Relaxed structures: Au(111) on ZrO2(111) (baddeleyite structure)

The metal film is strained to fit the substrate, and the learned potential PET-MAD placed it. DFT then relaxed the substrate's upper half and the film's two nearest planes, with the rest of the film rigid.

The substrate's slab alone (24 O and 12 Zr atoms), relaxed in r2SCAN+rVV10:
36
Lattice="7.3281 0 0 -3.1438 6.7435 0 0 0 28.6195" pbc="T T F"
O 3.321 3.567 5.5
O -1.075 2.902 5.769
O 1.007 5.459 5.839
O -2.502 6.27 6.025
Zr 2.987 5.273 6.437
Zr -0.751 4.881 6.503
Zr 4.346 2.312 6.693
Zr 0.361 1.599 6.773
O 5.783 0.697 7.093
O 2.431 1.574 7.156
O 4.626 4.117 7.619
O 0.308 3.471 7.751
O -0.534 5.826 8.326
O 2.45 5.175 8.499
O 0.43 0.945 8.73
O 4.364 1.859 8.908
Zr 2.452 0.881 9.282
Zr 5.877 0.402 9.359
Zr 0.571 4.445 9.516
Zr 3.999 3.961 9.652
O 2.143 2.976 9.977
O -1.299 3.893 10.163
O 0.857 6.41 10.381
O 3.842 5.771 10.563
O 6.141 1.373 11.14
O 1.826 0.728 11.265
O 4.034 3.286 11.754
O 0.686 4.139 11.779
Zr -1.218 3.243 12.12
Zr 2.118 2.526 12.192
Zr 0.332 6.31 12.443
Zr 4.063 6.711 12.382
O -1.498 5.314 12.862
O 2.309 6.122 13.049
O 0.211 1.943 13.122
O 3.146 1.273 13.381

The strained film alone (28 Au atoms), relaxed in r2SCAN+rVV10:
28
Lattice="7.3281 0 0 -3.1438 6.7435 0 0 0 28.6195" pbc="T T F"
Au 0.897 0.163 15.503
Au 3.588 1.126 15.503
Au 6.28 2.09 15.503
Au 1.643 3.053 15.503
Au 4.335 4.016 15.503
Au -0.302 4.98 15.503
Au 2.39 5.943 15.503
Au 5.183 0.816 17.953
Au 0.546 1.779 17.954
Au 3.237 2.743 17.954
Au -1.399 3.706 17.953
Au 1.292 4.669 17.953
Au 3.984 5.633 17.953
Au -0.653 6.596 17.954
Au 6.77 0.511 20.338
Au 2.133 1.474 20.338
Au 4.825 2.438 20.338
Au 0.188 3.401 20.338
Au 2.88 4.364 20.338
Au -1.757 5.328 20.338
Au 0.935 6.291 20.338
Au 0.987 0.19 22.705
Au 3.679 1.153 22.705
Au -0.958 2.116 22.705
Au 1.734 3.08 22.705
Au 4.425 4.043 22.705
Au -0.211 5.006 22.705
Au 2.48 5.97 22.705
